Relaxed structures from a DFT study of the bcc Mo(110) / Ir2Si-terminated MnP-type IrSi(101) junction

They can include metastable forms and reference structures, such as a clean host or a free molecule. Learned potentials proposed many of the starting structures, and made any amorphous part.

The stack (Ir48Mo75Si48), relaxed in r2SCAN under constraints:
171
Lattice="8.2769 0 0 0.4548 12.9384 0 0 0 36" pbc="T T F"
Mo 0.873 1.294 6.5
Mo 3.632 1.294 6.5
Mo 6.391 1.294 6.5
Mo 2.619 3.882 6.5
Mo 5.378 3.882 6.5
Mo 8.137 3.882 6.5
Mo 1.607 6.469 6.5
Mo 4.366 6.469 6.5
Mo 7.125 6.469 6.5
Mo 0.594 9.057 6.5
Mo 3.353 9.057 6.5
Mo 6.112 9.057 6.5
Mo 2.341 11.645 6.5
Mo 5.1 11.645 6.5
Mo 7.858 11.645 6.5
Mo 0 0 8.707
Mo 2.759 0 8.707
Mo 5.518 0 8.707
Mo 1.746 2.588 8.707
Mo 4.505 2.588 8.707
Mo 7.264 2.588 8.707
Mo 0.734 5.175 8.707
Mo 3.493 5.175 8.707
Mo 6.252 5.175 8.707
Mo 2.48 7.763 8.707
Mo 5.239 7.763 8.707
Mo 7.998 7.763 8.707
Mo 1.467 10.351 8.707
Mo 4.226 10.351 8.707
Mo 6.985 10.351 8.707
Mo 0.859 1.298 10.917
Mo 3.627 1.298 10.933
Mo 6.396 1.294 10.908
Mo 2.606 3.888 10.908
Mo 5.378 3.875 10.908
Mo 8.134 3.882 10.923
Mo 1.596 6.478 10.897
Mo 4.372 6.469 10.918
Mo 7.116 6.48 10.93
Mo 0.588 9.06 10.922
Mo 3.362 9.056 10.926
Mo 6.119 9.059 10.915
Mo 2.354 11.64 10.917
Mo 5.106 11.648 10.921
Mo 7.864 11.638 10.941
Mo 2.728 0.038 13.142
Mo 4.493 2.567 13.09
Mo 0.679 5.177 13.117
Mo 3.488 5.185 13.052
Mo 6.254 5.173 13.145
Mo 2.485 7.779 13.09
Mo 7.979 7.78 13.143
Mo 1.51 10.326 13.143
Mo 4.262 10.324 13.147
Mo 0.486 12.921 13.111
Mo 5.966 12.923 13.124
Mo 1.719 2.606 13.167
Mo 7.238 2.585 13.151
Mo 5.252 7.75 13.163
Mo 7.022 10.344 13.173
Mo 6.416 1.135 15.249
Mo 5.323 3.824 15.239
Mo 2.619 3.985 15.189
Mo 1.598 6.495 15.178
Mo 5.028 11.657 15.237
Mo 4.324 6.372 15.262
Mo 3.438 9.013 15.293
Mo 7.98 11.649 15.297
Mo 2.425 11.697 15.269
Mo 0.773 1.358 15.379
Mo 8.057 3.86 15.445
Mo 7.043 6.552 15.388
Mo 0.647 9.056 15.399
Mo 3.571 1.441 15.501
Mo 6.257 9.11 15.497
Ir 1.721 3.056 17.382
Ir 0.619 5.662 17.381
Si 2.547 7.428 17.379
Ir 5.02 7.618 17.381
Ir 6.372 11.577 17.442
Ir 1.796 0.208 17.504
Ir 5.96 2.204 17.507
Ir 6.023 5.029 17.547
Si 4.499 10.012 17.532
Ir 2.057 10.13 17.451
Si 4.051 3.618 17.616
Si 4.259 0.371 17.724
Si 7.651 0.278 17.963
Si 7.99 9.953 17.95
Si 7.266 7.19 18.1
Si 7.817 3.533 18.406
Si 1.357 1.798 19.315
Si 1.878 5.315 19.307
Si 1.639 8.693 19.328
Si 1.714 11.681 19.276
Si 4.928 5.236 19.708
Si 5.299 8.507 19.66
Si 5.37 11.625 19.689
Si 4.977 1.917 19.765
Ir 3.38 7.128 19.849
Ir 3.151 3.402 19.943
Ir 7.525 5.402 19.899
Ir 3.195 0.288 19.978
Ir 7.336 1.724 19.971
Ir 7.632 8.634 19.951
Ir 3.535 10.134 19.968
Ir 7.724 11.621 19.994
Ir 5.527 3.677 21.588
Ir 1.485 5.294 21.648
Ir 5.613 6.845 21.63
Ir 5.395 0.34 21.693
Ir 1.298 1.898 21.698
Ir 1.566 8.476 21.713
Ir 5.743 10.045 21.677
Ir 1.689 11.663 21.703
Si 7.95 3.654 21.781
Si 7.791 0.334 21.919
Si 8.03 6.892 21.864
Si 8.153 10.127 21.937
Si 3.104 0.355 22.434
Si 3.165 3.591 22.386
Si 3.321 6.855 22.388
Si 3.449 10.074 22.432
Si 5.052 2.003 23.392
Si 5.166 5.238 23.392
Si 5.28 8.472 23.392
Si 5.393 11.707 23.392
Si 0.324 1.971 23.91
Si 0.438 5.205 23.91
Si 0.552 8.44 23.91
Si 0.665 11.674 23.91
Ir 6.799 0.39 24.129
Ir 2.731 1.994 24.136
Ir 6.913 3.625 24.129
Ir 2.845 5.229 24.136
Ir 7.026 6.86 24.129
Ir 2.959 8.463 24.136
Ir 7.14 10.094 24.129
Ir 3.072 11.698 24.136
Ir 0.754 0.391 25.845
Ir 0.867 3.626 25.845
Ir 0.981 6.86 25.845
Ir 1.095 10.095 25.845
Ir 4.963 1.995 25.852
Ir 5.077 5.229 25.852
Ir 5.19 8.464 25.852
Ir 5.304 11.699 25.852
Si 3.161 0.414 26.07
Si 3.274 3.649 26.07
Si 3.388 6.884 26.07
Si 3.502 10.118 26.07
Si 6.71 0.382 26.588
Si 6.823 3.617 26.588
Si 6.937 6.851 26.588
Si 7.051 10.086 26.588
Si 0.402 2.021 27.578
Si 0.515 5.256 27.578
Si 0.629 8.49 27.578
Si 0.743 11.725 27.578
Si 3.951 1.989 28.097
Si 4.064 5.223 28.097
Si 4.178 8.458 28.097
Si 4.292 11.693 28.097
Ir 2.148 0.408 28.315
Ir 6.358 2.012 28.322
Ir 2.262 3.643 28.315
Ir 6.471 5.247 28.322
Ir 2.376 6.878 28.315
Ir 6.585 8.481 28.322
Ir 2.489 10.112 28.315
Ir 6.699 11.716 28.322

The stack (Ir48Mo75Si48), relaxed in r2SCAN under constraints:
171
Lattice="8.2769 0 0 0.4548 12.9384 0 0 0 36" pbc="T T F"
Mo 0.873 1.294 6.5
Mo 3.632 1.294 6.5
Mo 6.391 1.294 6.5
Mo 2.619 3.882 6.5
Mo 5.378 3.882 6.5
Mo 8.137 3.882 6.5
Mo 1.607 6.469 6.5
Mo 4.366 6.469 6.5
Mo 7.125 6.469 6.5
Mo 0.594 9.057 6.5
Mo 3.353 9.057 6.5
Mo 6.112 9.057 6.5
Mo 2.341 11.645 6.5
Mo 5.1 11.645 6.5
Mo 7.858 11.645 6.5
Mo 0 0 8.707
Mo 2.759 0 8.707
Mo 5.518 0 8.707
Mo 1.746 2.588 8.707
Mo 4.505 2.588 8.707
Mo 7.264 2.588 8.707
Mo 0.734 5.175 8.707
Mo 3.493 5.175 8.707
Mo 6.252 5.175 8.707
Mo 2.48 7.763 8.707
Mo 5.239 7.763 8.707
Mo 7.998 7.763 8.707
Mo 1.467 10.351 8.707
Mo 4.226 10.351 8.707
Mo 6.985 10.351 8.707
Mo 0.871 1.302 10.914
Mo 3.633 1.298 10.904
Mo 6.392 1.295 10.932
Mo 2.622 3.881 10.937
Mo 5.387 3.879 10.919
Mo 8.131 3.886 10.909
Mo 1.603 6.471 10.92
Mo 4.364 6.469 10.911
Mo 7.119 6.476 10.93
Mo 0.599 9.058 10.906
Mo 3.346 9.064 10.925
Mo 6.105 9.062 10.934
Mo 2.347 11.645 10.93
Mo 5.103 11.639 10.901
Mo 7.865 11.638 10.916
Mo 5.535 0.016 13.088
Mo 1.735 2.6 13.117
Mo 3.518 5.137 13.135
Mo 0.742 5.186 13.126
Mo 6.218 5.193 13.118
Mo 2.499 7.759 13.104
Mo 7.973 7.757 13.131
Mo 6.995 10.332 13.1
Mo 0.478 12.932 13.132
Mo 3.199 12.908 13.083
Mo 4.497 2.579 13.157
Mo 7.281 2.589 13.157
Mo 5.198 7.803 13.16
Mo 1.466 10.347 13.172
Mo 4.218 10.361 13.173
Mo 3.564 1.205 15.204
Mo 8.125 3.998 15.249
Mo 1.673 6.475 15.205
Mo 5.161 11.74 15.213
Mo 0.93 1.292 15.287
Mo 5.383 3.847 15.328
Mo 4.304 6.458 15.292
Mo 7.001 6.504 15.3
Mo 0.621 8.929 15.253
Mo 7.865 11.636 15.255
Mo 6.458 1.263 15.379
Mo 3.305 9.108 15.412
Mo 6.104 9.169 15.427
Mo 2.643 3.826 15.53
Mo 2.34 11.657 15.49
Ir 4.334 1.992 17.436
Ir 0.297 6.358 17.437
Ir 0.2 2.905 17.507
Ir 4.359 4.856 17.535
Ir 4.52 7.94 17.474
Ir 0.368 10.043 17.495
Ir 4.381 10.926 17.478
Ir 8.697 12.916 17.504
Si 6.762 4.783 17.63
Si 6.721 11.381 17.618
Si 6.993 8.136 17.689
Si 6.577 1.593 17.915
Si 2.037 8.017 17.902
Si 2.056 1.57 18.016
Si 1.961 4.737 18.092
Si 2.218 11.295 18.398
Si 4.292 12.929 19.047
Si 3.846 3.31 19.332
Si 3.953 6.464 19.264
Si 4.037 9.509 19.295
Si 7.564 6.392 19.703
Si 7.64 9.659 19.75
Si 7.406 3.19 19.795
Si 7.715 12.871 19.798
Ir 1.484 0.176 19.892
Ir 1.735 9.437 19.947
Ir 5.571 1.637 20.029
Ir 1.537 3.239 20.002
Ir 5.745 4.88 19.986
Ir 1.66 6.382 19.962
Ir 5.883 8.039 19.957
Ir 5.889 11.23 19.951
Ir 8.216 11.301 21.632
Ir 3.657 -0.001 21.651
Ir 7.848 1.558 21.683
Ir 3.772 3.223 21.72
Ir 7.948 4.839 21.693
Ir 3.895 6.423 21.696
Ir 8.061 8.035 21.687
Ir 3.98 9.574 21.687
Si 2.35 11.316 21.815
Si 1.979 1.627 21.903
Si 2.071 4.858 21.892
Si 2.174 8.03 21.914
Si 5.647 4.817 22.436
Si 5.77 8.039 22.431
Si 5.823 11.284 22.397
Si 5.523 1.576 22.451
Si 7.489 3.214 23.405
Si 7.603 6.449 23.405
Si 7.717 9.683 23.405
Si 7.83 12.918 23.405
Si 2.762 3.182 23.924
Si 2.875 6.416 23.924
Si 2.989 9.651 23.924
Si 3.103 12.886 23.924
Ir 0.959 1.601 24.142
Ir 5.169 3.205 24.149
Ir 1.073 4.836 24.142
Ir 5.282 6.44 24.149
Ir 1.187 8.071 24.142
Ir 5.396 9.674 24.149
Ir 1.3 11.305 24.142
Ir 5.51 12.909 24.149
Ir 3.191 1.602 25.858
Ir 7.4 3.206 25.865
Ir 3.304 4.837 25.858
Ir 7.514 6.441 25.865
Ir 3.418 8.071 25.858
Ir 7.627 9.675 25.865
Ir 3.532 11.306 25.858
Ir 7.741 12.91 25.865
Si 5.598 1.626 26.083
Si 5.711 4.86 26.083
Si 5.825 8.095 26.083
Si 5.939 11.329 26.083
Si 0.87 1.593 26.601
Si 0.984 4.828 26.601
Si 1.097 8.062 26.601
Si 1.211 11.297 26.601
Si 2.839 3.232 27.591
Si 2.952 6.467 27.591
Si 3.066 9.701 27.591
Si 3.18 12.936 27.591
Si 6.388 3.2 28.11
Si 6.501 6.435 28.11
Si 6.615 9.669 28.11
Si 6.729 12.904 28.11
Ir 4.585 1.62 28.328
Ir 0.518 3.223 28.335
Ir 4.699 4.854 28.328
Ir 0.632 6.458 28.335
Ir 4.813 8.089 28.328
Ir 0.745 9.693 28.335
Ir 4.926 11.323 28.328
Ir 0.859 12.927 28.335

The stack (Ir48Mo75Si48), relaxed in r2SCAN under constraints:
171
Lattice="8.2769 0 0 0.4548 12.9384 0 0 0 36" pbc="T T F"
Mo 0.873 1.294 6.5
Mo 3.632 1.294 6.5
Mo 6.391 1.294 6.5
Mo 2.619 3.882 6.5
Mo 5.378 3.882 6.5
Mo 8.137 3.882 6.5
Mo 1.607 6.469 6.5
Mo 4.366 6.469 6.5
Mo 7.125 6.469 6.5
Mo 0.594 9.057 6.5
Mo 3.353 9.057 6.5
Mo 6.112 9.057 6.5
Mo 2.341 11.645 6.5
Mo 5.1 11.645 6.5
Mo 7.858 11.645 6.5
Mo 0 0 8.707
Mo 2.759 0 8.707
Mo 5.518 0 8.707
Mo 1.746 2.588 8.707
Mo 4.505 2.588 8.707
Mo 7.264 2.588 8.707
Mo 0.734 5.175 8.707
Mo 3.493 5.175 8.707
Mo 6.252 5.175 8.707
Mo 2.48 7.763 8.707
Mo 5.239 7.763 8.707
Mo 7.998 7.763 8.707
Mo 1.467 10.351 8.707
Mo 4.226 10.351 8.707
Mo 6.985 10.351 8.707
Mo 0.864 1.302 10.93
Mo 3.629 1.294 10.909
Mo 6.372 1.298 10.904
Mo 2.626 3.879 10.906
Mo 5.376 3.887 10.927
Mo 8.132 3.887 10.912
Mo 1.616 6.467 10.925
Mo 4.371 6.474 10.928
Mo 7.126 6.469 10.908
Mo 0.595 9.061 10.93
Mo 3.355 9.059 10.918
Mo 6.114 9.057 10.915
Mo 2.34 11.647 10.912
Mo 5.101 11.636 10.939
Mo 7.871 11.639 10.91
Mo 2.756 0.003 13.114
Mo 8.226 0.034 13.109
Mo 1.731 2.573 13.119
Mo 4.487 2.61 13.121
Mo 0.759 5.149 13.078
Mo 6.22 5.19 13.127
Mo 2.529 7.751 13.144
Mo 5.235 7.759 13.128
Mo 8.023 7.766 13.104
Mo 1.478 10.331 13.13
Mo 6.001 12.902 13.116
Mo 7.24 2.615 13.154
Mo 3.483 5.186 13.169
Mo 6.98 10.341 13.179
Mo 4.242 10.362 13.153
Mo 3.676 1.25 15.189
Mo 7.208 6.466 15.171
Mo 2.267 11.724 15.192
Mo 6.271 1.306 15.253
Mo 2.569 3.746 15.317
Mo 8.102 3.937 15.263
Mo 1.644 6.459 15.278
Mo 0.664 9.018 15.319
Mo 6.101 8.983 15.324
Mo 3.442 9.181 15.342
Mo 7.928 11.624 15.278
Mo 0.719 1.355 15.442
Mo 5.301 3.936 15.387
Mo 4.426 6.486 15.478
Mo 5.225 11.618 15.573
Ir 6.808 2.925 17.403
Ir 7.101 10.04 17.416
Ir 2.577 1.471 17.486
Ir 2.693 5.068 17.494
Ir 2.659 7.882 17.463
Ir 3.098 11.394 17.539
Ir 7.153 12.911 17.484
Ir 6.63 6.452 17.621
Si 0.976 3.24 17.654
Si 0.752 6.472 17.685
Si 1.238 9.81 17.743
Si 1.223 12.882 17.72
Si 4.686 9.657 17.866
Si 4.351 3.146 17.973
Si 4.851 12.924 18.117
Si 4.446 6.471 18.453
Si 6.367 4.691 19.133
Si 6.566 8.255 19.13
Si 6.292 1.592 19.285
Si 6.615 11.38 19.312
Si 1.585 1.569 19.746
Si 1.662 4.829 19.74
Si 1.739 8.064 19.743
Si 1.972 11.325 19.755
Ir 8.165 3.202 19.926
Ir 4.064 4.607 19.94
Ir 4.207 8.363 19.871
Ir 8.038 0 19.992
Ir 3.989 1.536 19.97
Ir 8.214 6.44 19.966
Ir 8.408 9.801 19.96
Ir 4.352 11.411 20.058
Ir 6.306 4.769 21.646
Ir 2.268 6.512 21.626
Ir 6.439 8.161 21.63
Ir 1.992 0.026 21.694
Ir 6.222 1.613 21.698
Ir 2.101 3.216 21.664
Ir 2.341 9.701 21.672
Ir 6.58 11.327 21.723
Si 4.678 6.511 21.783
Si 4.415 0.035 21.909
Si 4.505 3.228 21.904
Si 4.745 9.769 21.891
Si 7.975 0.003 22.439
Si 8.084 3.236 22.408
Si 8.147 6.469 22.39
Si 8.315 9.708 22.418
Si 1.655 1.641 23.394
Si 1.769 4.876 23.394
Si 1.883 8.11 23.394
Si 1.996 11.345 23.394
Si 5.204 1.609 23.913
Si 5.318 4.843 23.913
Si 5.432 8.078 23.913
Si 5.545 11.313 23.913
Ir 3.402 0.029 24.131
Ir 7.611 1.632 24.138
Ir 3.516 3.263 24.131
Ir 7.725 4.867 24.138
Ir 3.629 6.498 24.131
Ir 7.839 8.102 24.138
Ir 3.743 9.732 24.131
Ir 7.952 11.336 24.138
Ir 5.634 0.029 25.847
Ir 5.747 3.264 25.847
Ir 5.861 6.498 25.847
Ir 5.975 9.733 25.847
Ir 1.566 1.633 25.854
Ir 1.68 4.868 25.854
Ir 1.793 8.102 25.854
Ir 1.907 11.337 25.854
Si 8.041 0.053 26.072
Si 8.154 3.287 26.072
Si 8.268 6.522 26.072
Si 8.382 9.756 26.072
Si 3.313 0.02 26.59
Si 3.426 3.255 26.59
Si 3.54 6.49 26.59
Si 3.654 9.724 26.59
Si 5.282 1.659 27.58
Si 5.395 4.894 27.58
Si 5.509 8.128 27.58
Si 5.623 11.363 27.58
Si 0.554 1.627 28.099
Si 0.667 4.862 28.099
Si 0.781 8.096 28.099
Si 0.895 11.331 28.099
Ir 7.028 0.047 28.317
Ir 2.961 1.65 28.324
Ir 7.142 3.281 28.317
Ir 3.074 4.885 28.324
Ir 7.256 6.516 28.317
Ir 3.188 8.12 28.324
Ir 7.369 9.75 28.317
Ir 3.302 11.354 28.324

The stack (Ir49Mo75Si49), relaxed in r2SCAN under constraints:
173
Lattice="8.2769 0 0 0.4548 12.9384 0 0 0 36" pbc="T T F"
Mo 0.873 1.294 6.5
Mo 3.632 1.294 6.5
Mo 6.391 1.294 6.5
Mo 2.619 3.882 6.5
Mo 5.378 3.882 6.5
Mo 8.137 3.882 6.5
Mo 1.607 6.469 6.5
Mo 4.366 6.469 6.5
Mo 7.125 6.469 6.5
Mo 0.594 9.057 6.5
Mo 3.353 9.057 6.5
Mo 6.112 9.057 6.5
Mo 2.341 11.645 6.5
Mo 5.1 11.645 6.5
Mo 7.858 11.645 6.5
Mo 0 0 8.707
Mo 2.759 0 8.707
Mo 5.518 0 8.707
Mo 1.746 2.588 8.707
Mo 4.505 2.588 8.707
Mo 7.264 2.588 8.707
Mo 0.734 5.175 8.707
Mo 3.493 5.175 8.707
Mo 6.252 5.175 8.707
Mo 2.48 7.763 8.707
Mo 5.239 7.763 8.707
Mo 7.998 7.763 8.707
Mo 1.467 10.351 8.707
Mo 4.226 10.351 8.707
Mo 6.985 10.351 8.707
Mo 0.871 1.288 10.923
Mo 3.633 1.296 10.91
Mo 6.393 1.285 10.936
Mo 2.627 3.875 10.915
Mo 5.38 3.876 10.922
Mo 8.128 3.875 10.909
Mo 1.61 6.467 10.915
Mo 4.376 6.474 10.908
Mo 7.119 6.477 10.899
Mo 0.598 9.062 10.914
Mo 3.355 9.066 10.92
Mo 6.11 9.077 10.93
Mo 2.336 11.647 10.941
Mo 7.859 11.644 10.927
Mo 5.096 11.65 10.921
Mo 5.523 0.014 13.127
Mo 1.721 2.596 13.1
Mo 4.515 2.577 13.135
Mo 0.719 5.172 13.059
Mo 3.498 5.162 13.132
Mo 6.231 5.158 13.107
Mo 2.514 7.78 13.08
Mo 5.225 7.776 13.139
Mo 7.984 7.789 13.088
Mo 6.993 10.337 13.141
Mo 3.183 12.928 13.123
Mo 8.247 0.006 13.202
Mo 7.28 2.557 13.169
Mo 1.467 10.367 13.153
Mo 4.257 10.364 13.169
Mo 3.552 1.305 15.182
Mo 1.574 6.453 15.187
Mo 7.044 6.463 15.172
Mo 5.414 3.829 15.324
Mo 2.638 3.935 15.293
Mo 8.177 3.956 15.258
Mo 4.414 6.588 15.334
Mo 0.658 8.992 15.264
Mo 3.367 9.099 15.309
Mo 7.807 11.58 15.345
Mo 5.145 11.751 15.255
Mo 0.889 1.298 15.364
Mo 2.311 11.634 15.402
Mo 6.367 1.273 15.556
Mo 6.164 9.088 15.575
Si 8.315 7.094 17.181
Si 2.924 6.463 17.332
Ir 8.086 2.548 17.459
Ir 6.82 5.013 17.493
Ir 4.046 4.367 17.576
Ir 4.251 11.096 17.601
Ir 8.504 12.715 17.559
Ir 4.082 1.273 17.658
Si 2.173 2.701 17.672
Ir 4.256 8.271 17.698
Ir 8.272 9.524 17.698
Si 2.326 9.669 17.724
Ir 1.278 4.974 17.793
Si 2.584 12.763 17.876
Si 6.205 12.655 18.213
Si 5.81 2.826 18.277
Si 6.063 9.664 18.393
Si 5.371 6.386 18.623
Si 8.015 11.213 19.427
Si 7.625 1.349 19.463
Si 7.862 8.039 19.549
Si 7.907 4.824 19.582
Si 2.942 1.388 19.908
Si 3.171 7.99 19.924
Si 3.28 11.131 19.927
Si 2.93 4.696 19.982
Ir 1.183 2.994 20.052
Ir 5.371 4.469 20.089
Ir 5.677 11.277 20.143
Ir 5.34 1.348 20.202
Ir 1.283 6.519 20.233
Ir 5.578 8.136 20.208
Ir 1.444 9.584 20.179
Ir 1.577 12.741 20.154
Ir 3.423 3.067 21.841
Ir 3.616 6.355 21.838
Ir 7.582 1.459 21.892
Ir 7.63 4.577 21.877
Ir 7.769 8.01 21.94
Ir 3.691 9.593 21.88
Ir 7.894 11.221 21.889
Ir 3.79 12.784 21.883
Si 6.02 6.342 22.048
Si 5.82 3.053 22.089
Si 6.099 9.654 22.141
Si 6.199 12.829 22.134
Si 1.147 3.074 22.595
Si 1.241 6.338 22.618
Si 1.375 9.581 22.633
Si 1.493 12.795 22.633
Si 2.989 1.498 23.604
Si 3.103 4.732 23.604
Si 3.217 7.967 23.604
Si 3.33 11.202 23.604
Si 6.538 1.466 24.123
Si 6.652 4.7 24.123
Si 6.766 7.935 24.123
Si 6.879 11.169 24.123
Ir 0.668 1.489 24.348
Ir 4.85 3.12 24.341
Ir 0.782 4.724 24.348
Ir 4.963 6.354 24.341
Ir 0.896 7.958 24.348
Ir 5.077 9.589 24.341
Ir 1.01 11.193 24.348
Ir 5.191 12.824 24.341
Ir 2.9 1.49 26.064
Ir 7.081 3.12 26.057
Ir 3.014 4.724 26.064
Ir 7.195 6.355 26.057
Ir 3.127 7.959 26.064
Ir 7.309 9.59 26.057
Ir 3.241 11.194 26.064
Ir 7.422 12.824 26.057
Si 1.211 3.144 26.282
Si 1.325 6.379 26.282
Si 1.439 9.613 26.282
Si 1.552 12.848 26.282
Si 4.76 3.112 26.8
Si 4.874 6.346 26.8
Si 4.988 9.581 26.8
Si 5.101 12.815 26.8
Si 6.615 1.516 27.791
Si 6.729 4.751 27.791
Si 6.843 7.985 27.791
Si 6.957 11.22 27.791
Si 1.888 1.484 28.309
Si 2.001 4.718 28.309
Si 2.115 7.953 28.309
Si 2.229 11.188 28.309
Ir 4.295 1.507 28.534
Ir 0.199 3.138 28.527
Ir 4.408 4.742 28.534
Ir 0.313 6.373 28.527
Ir 4.522 7.976 28.534
Ir 0.426 9.607 28.527
Ir 4.636 11.211 28.534
Ir 0.54 12.842 28.527

The stack (Ir49Mo75Si49), relaxed in r2SCAN under constraints:
173
Lattice="8.2769 0 0 0.4548 12.9384 0 0 0 36" pbc="T T F"
Mo 0.873 1.294 6.5
Mo 3.632 1.294 6.5
Mo 6.391 1.294 6.5
Mo 2.619 3.882 6.5
Mo 5.378 3.882 6.5
Mo 8.137 3.882 6.5
Mo 1.607 6.469 6.5
Mo 4.366 6.469 6.5
Mo 7.125 6.469 6.5
Mo 0.594 9.057 6.5
Mo 3.353 9.057 6.5
Mo 6.112 9.057 6.5
Mo 2.341 11.645 6.5
Mo 5.1 11.645 6.5
Mo 7.858 11.645 6.5
Mo 0 0 8.707
Mo 2.759 0 8.707
Mo 5.518 0 8.707
Mo 1.746 2.588 8.707
Mo 4.505 2.588 8.707
Mo 7.264 2.588 8.707
Mo 0.734 5.175 8.707
Mo 3.493 5.175 8.707
Mo 6.252 5.175 8.707
Mo 2.48 7.763 8.707
Mo 5.239 7.763 8.707
Mo 7.998 7.763 8.707
Mo 1.467 10.351 8.707
Mo 4.226 10.351 8.707
Mo 6.985 10.351 8.707
Mo 0.88 1.296 10.91
Mo 3.619 1.306 10.917
Mo 6.386 1.302 10.941
Mo 2.613 3.879 10.93
Mo 5.369 3.888 10.919
Mo 8.135 3.881 10.921
Mo 1.597 6.469 10.935
Mo 4.358 6.468 10.904
Mo 7.135 6.461 10.94
Mo 0.601 9.057 10.909
Mo 3.354 9.057 10.907
Mo 6.128 9.055 10.906
Mo 5.111 11.646 10.902
Mo 2.346 11.652 10.931
Mo 7.869 11.654 10.911
Mo 0.014 -0.001 13.132
Mo 5.494 0.05 13.123
Mo 7.238 2.558 13.107
Mo 3.438 5.157 13.131
Mo 6.24 5.169 13.114
Mo 2.432 7.775 13.102
Mo 5.252 7.772 13.076
Mo 1.489 10.349 13.147
Mo 4.249 10.379 13.099
Mo 7.033 10.36 13.071
Mo 3.253 12.9 13.121
Mo 1.726 2.589 13.159
Mo 4.481 2.59 13.183
Mo 0.717 5.154 13.184
Mo 8.033 7.722 13.201
Mo 4.246 6.517 15.094
Mo 6.236 9.114 15.147
Mo 0.927 1.203 15.22
Mo 3.361 9.127 15.239
Mo 7.831 11.667 15.19
Mo 3.534 1.337 15.34
Mo 8.053 3.735 15.279
Mo 5.352 3.912 15.283
Mo 5.207 11.639 15.271
Mo 7.171 6.354 15.403
Mo 0.713 9.174 15.419
Mo 2.58 3.906 15.511
Mo 1.562 6.447 15.459
Mo 2.533 11.652 15.545
Mo 6.279 1.365 15.567
Si 5.319 7.77 16.915
Ir 4.74 5.49 17.444
Ir 4.265 2.774 17.528
Ir 2.993 7.78 17.546
Ir 4.703 10.016 17.458
Ir 4.663 12.872 17.544
Ir 0.065 1.638 17.628
Ir 0.332 4.638 17.623
Ir 0.587 11.463 17.551
Si 6.581 3.243 17.705
Ir 8.335 7.746 17.654
Si 7.118 9.801 17.737
Si 6.568 0.007 17.829
Si 6.835 6.083 18.13
Si 2.001 2.977 18.21
Si 2.244 9.901 18.163
Si 2.357 12.933 18.178
Si 1.763 6.218 18.706
Si 3.877 4.522 19.426
Si 4.166 11.329 19.395
Si 3.809 1.456 19.451
Si 4.357 8.012 19.515
Si 7.79 11.272 19.829
Si 7.407 1.457 19.907
Si 7.519 4.543 20.014
Si 7.445 7.946 19.97
Ir 1.661 8.181 20.023
Ir 1.514 1.404 20.117
Ir 5.943 9.791 20.078
Ir 1.881 11.335 20.112
Ir 6.029 12.876 20.12
Ir 5.645 3.001 20.156
Ir 1.614 4.406 20.165
Ir 5.685 6.081 20.179
Ir 8.047 6.363 21.8
Ir 3.95 8.032 21.818
Ir 8.123 9.603 21.822
Ir 8.247 12.776 21.845
Ir 3.716 1.391 21.878
Ir 7.916 3.01 21.861
Ir 3.796 4.642 21.877
Ir 4.074 11.203 21.857
Si 2.174 6.386 21.97
Si 2.24 9.643 22.024
Si 2.055 3.047 22.138
Si 2.36 12.813 22.098
Si 5.589 3.069 22.608
Si 5.66 6.31 22.597
Si 5.82 9.578 22.572
Si 5.947 12.782 22.606
Si 7.436 1.483 23.573
Si 7.55 4.717 23.573
Si 7.663 7.952 23.573
Si 7.777 11.187 23.573
Si 2.708 1.451 24.091
Si 2.822 4.685 24.091
Si 2.935 7.92 24.091
Si 3.049 11.154 24.091
Ir 5.115 1.474 24.316
Ir 1.019 3.105 24.309
Ir 5.229 4.709 24.316
Ir 1.133 6.339 24.309
Ir 5.342 7.943 24.316
Ir 1.247 9.574 24.309
Ir 5.456 11.178 24.316
Ir 1.361 12.809 24.309
Ir 7.347 1.475 26.032
Ir 3.251 3.105 26.025
Ir 7.46 4.709 26.032
Ir 3.365 6.34 26.025
Ir 7.574 7.944 26.032
Ir 3.478 9.575 26.025
Ir 7.688 11.178 26.032
Ir 3.592 12.809 26.025
Si 5.658 3.129 26.25
Si 5.772 6.364 26.25
Si 5.885 9.598 26.25
Si 5.999 12.833 26.25
Si 0.93 3.097 26.769
Si 1.044 6.331 26.769
Si 1.157 9.566 26.769
Si 1.271 12.8 26.769
Si 2.785 1.501 27.759
Si 2.899 4.736 27.759
Si 3.013 7.97 27.759
Si 3.126 11.205 27.759
Si 6.334 1.469 28.277
Si 6.448 4.703 28.277
Si 6.562 7.938 28.277
Si 6.675 11.172 28.277
Ir 0.464 1.492 28.502
Ir 4.646 3.123 28.495
Ir 0.578 4.727 28.502
Ir 4.759 6.358 28.495
Ir 0.692 7.961 28.502
Ir 4.873 9.592 28.495
Ir 0.805 11.196 28.502
Ir 4.987 12.827 28.495
